Relaxed point defects in Sc4Hf3O12 (P-1)

Each is one defect in a periodic cell, named by the atoms that it adds and removes. Nearby atoms may have rearranged, and its site needn't be the most stable one. Unless it was free, the lattice is the bulk crystal's, which may come from another functional.

One interstitial Cu atom (CuHf36O144Sc48, charge +1), relaxed in r2SCAN:
229
Lattice="-1.0012 -8.4434 11.8023 8.2059 -12.1442 0.0104 9.2607 3.6667 11.8552" pbc="T T T"
O 7.465 -11.177 0.413
O 2.473 -3.633 0.443
O 4.33 -6.826 1.07
O 6.835 -8.995 1.918
Sc 8.758 -10.279 2.252
O 8.884 -12.351 2.385
O 3.903 -4.636 2.639
Hf 3.575 -6.619 2.967
Hf 2.61 -0.595 2.964
O 5.578 -7.113 3.362
O 2.264 -2.592 3.355
Sc 5.844 -9.23 3.776
Sc 4.816 -3.158 3.781
O 7.635 -10.402 4.054
O 6.588 -4.317 4.053
Sc 7.895 -12.296 4.82
Sc 6.882 -6.207 4.801
O 10.032 -12.545 4.879
O 2.837 -6.475 4.879
O 9.013 -6.49 4.891
Hf 8.811 -9.06 5.291
Hf 1.623 -3 5.262
O 4.687 -9.754 5.438
O 7.974 -14.328 5.493
O 10.842 -9.763 5.464
O 6.945 -8.259 5.465
O 3.658 -3.686 5.45
O 5.927 -2.194 5.494
O 5.387 -6.268 6.339
O 6.41 -12.334 6.354
O 8.675 -10.835 6.406
O 1.488 -4.767 6.385
O 7.653 -4.778 6.392
O 4.364 -0.199 6.36
Hf 4.549 -11.525 6.564
Hf 10.712 -11.534 6.581
Hf 3.53 -5.459 6.572
Hf 9.689 -5.468 6.591
O 3.335 -8.038 6.947
O 2.308 -1.954 6.945
Sc 6.482 -14.371 7.032
Sc 5.466 -8.311 7.028
O 9.486 -8.044 6.976
Sc 4.445 -2.241 7.035
Sc 11.621 -8.321 7.055
O 6.749 -16.265 7.785
O 5.751 -10.205 7.785
O 11.91 -10.214 7.807
O 4.74 -4.138 7.786
Sc 0.318 -5.29 8.046
Sc 7.524 -11.368 8.069
Sc 6.515 -5.31 8.065
Sc 5.478 0.757 8.075
O 7.78 -13.46 8.439
O 6.758 -7.4 8.42
O 12.906 -7.413 8.448
O 5.727 -1.334 8.438
O 3.912 -11.928 8.472
O 10.073 -11.934 8.494
O 0.593 -7.387 8.45
O 2.909 -5.868 8.48
O 9.046 -5.872 8.497
O 8.015 0.191 8.498
Hf 9.758 -13.941 8.858
Hf 2.586 -7.888 8.861
Hf 8.716 -7.893 8.894
Hf 7.692 -1.83 8.896
O 9.476 -15.944 9.145
O 2.278 -9.876 9.182
O 8.428 -9.885 9.214
O 14.587 -9.9 9.232
O 7.413 -3.822 9.214
O 5.504 -14.334 9.44
O 4.502 -8.295 9.444
O 10.644 -8.303 9.472
O 3.467 -2.225 9.457
O 9.621 -2.235 9.476
Sc 5.677 -16.43 9.63
Sc 4.76 -10.402 9.692
Sc 10.914 -10.408 9.716
Sc 3.767 -4.332 9.684
Sc 9.883 -4.34 9.716
O 7.503 -17.666 9.929
O 6.505 -11.607 9.947
O 5.494 -5.537 9.944
O 12.664 -11.609 9.965
O 11.645 -5.541 9.971
Hf -0.225 -7.414 10.61
Hf 6.909 -13.451 10.705
Hf 5.89 -7.378 10.717
Hf 12.027 -7.391 10.735
Hf 4.864 -1.307 10.718
Hf 11.008 -1.319 10.744
O 8.973 -13.82 10.77
O 1.813 -7.682 10.75
O 7.937 -7.675 10.776
O 14.08 -7.691 10.788
O 6.916 -1.602 10.78
Sc 8.94 -16.176 11.116
Sc 1.651 -10.25 11.164
Sc 7.802 -10.27 11.188
Sc 13.95 -10.268 11.209
Sc 6.783 -4.198 11.195
Sc 12.919 -4.218 11.221
O 6.922 -15.472 11.387
O 3.698 -10.87 11.381
O 9.854 -10.898 11.401
O 5.902 -9.423 11.397
O 12.05 -9.433 11.421
O 2.689 -4.786 11.37
O 8.832 -4.817 11.409
O 4.889 -3.352 11.407
O 11.027 -3.366 11.424
O 7.801 1.267 11.42
Cu 6.868 -17.38 12.03
O 8.682 -18.179 12.232
O 7.642 -12.127 12.245
O 4.409 -7.479 12.247
O 5.413 -13.55 12.256
O 11.599 -13.56 12.265
O 13.793 -12.098 12.283
O 10.558 -7.495 12.274
O 12.759 -6.056 12.296
O 6.608 -6.031 12.267
O 9.537 -1.423 12.278
Sc 2.517 -6.634 12.447
Sc 3.515 -12.69 12.457
Sc 9.7 -12.729 12.478
Sc 14.764 -6.741 12.532
Sc 8.663 -6.647 12.483
Sc 7.638 -0.58 12.487
O 9.577 -15.29 12.898
Hf 4.432 -9.524 12.93
O 2.381 -9.223 12.879
O 8.526 -9.248 12.894
O 14.681 -9.2 12.913
O 7.505 -3.171 12.902
Hf 11.628 -15.599 12.957
Hf 5.35 -15.512 13.032
Hf 10.578 -9.541 12.957
Hf 16.734 -9.54 12.962
Hf 9.552 -3.47 12.956
O 4.831 -11.363 13.702
O 10.984 -11.385 13.72
O 3.783 -5.312 13.703
O 9.955 -5.308 13.732
O 8.924 0.76 13.729
Sc 6.589 -12.553 13.956
Sc 12.74 -12.58 13.974
Sc 5.553 -6.505 13.957
Sc 11.693 -6.517 13.987
Sc 10.665 -0.44 13.983
O 6.836 -14.664 14.214
O 13.001 -14.689 14.219
O 5.82 -8.608 14.197
O 11.972 -8.626 14.22
O 10.927 -2.546 14.238
O 1.807 -7.012 14.43
O 9.055 -13.092 14.455
O 8.031 -7.025 14.461
O 14.172 -7.043 14.509
O 7.006 -0.961 14.463
Hf 8.775 -15.078 14.78
Hf 7.749 -9.016 14.778
Hf 13.897 -9.04 14.813
Hf 6.727 -2.953 14.786
O 8.463 -17.103 15.186
O 10.736 -15.578 15.237
O 13.579 -11.053 15.192
O 7.423 -11.038 15.171
O 3.561 -9.506 15.225
O 9.713 -9.516 15.237
O 6.384 -4.974 15.175
O 12.54 -4.978 15.203
O 15.864 -9.524 15.263
O 8.679 -3.453 15.26
Sc 10.978 -17.667 15.595
Sc 9.966 -11.605 15.601
Sc 16.111 -11.617 15.619
Sc 8.934 -5.541 15.611
O 11.74 -12.774 15.877
O 4.541 -6.701 15.857
O 10.708 -6.71 15.888
O 9.679 -0.642 15.893
Sc 12.025 -14.667 16.629
Sc 4.85 -8.59 16.618
Sc 11 -8.607 16.637
O 14.158 -14.944 16.711
O 6.981 -8.87 16.695
O 13.135 -8.888 16.724
Sc 9.964 -2.537 16.653
Hf 12.937 -11.452 17.103
Hf 6.786 -11.439 17.082
Hf 5.749 -5.38 17.082
Hf 11.908 -5.393 17.109
O 12.098 -16.715 17.304
O 14.968 -12.151 17.29
O 8.817 -12.139 17.271
O 11.078 -10.649 17.314
O 7.785 -6.07 17.279
O 10.051 -4.582 17.337
O 10.544 -14.719 18.18
O 12.801 -13.224 18.222
O 9.515 -8.656 18.18
O 5.621 -7.153 18.202
O 11.781 -7.166 18.228
O 8.486 -2.589 18.208
Hf 14.828 -13.929 18.402
Hf 7.655 -7.851 18.392
O 7.459 -10.424 18.781
O 13.61 -10.437 18.805
O 6.422 -4.357 18.78
Sc 9.591 -10.7 18.859
Sc 8.554 -4.64 18.879
O 9.89 -12.592 19.617
O 8.856 -6.532 19.618
Sc 11.664 -13.765 19.894
Sc 10.628 -7.695 19.896
O 14.179 -14.334 20.309
O 10.879 -9.789 20.253
Hf 13.864 -16.357 20.706
Hf 12.833 -10.267 20.717
O 12.609 -12.282 21.051
O 7.6 -4.629 21.25
Sc 7.852 -6.736 21.516
O 9.608 -7.925 21.774
O 12.057 -10.055 22.6
O 9.012 -5.737 23.213
O 13.973 -13.259 23.267
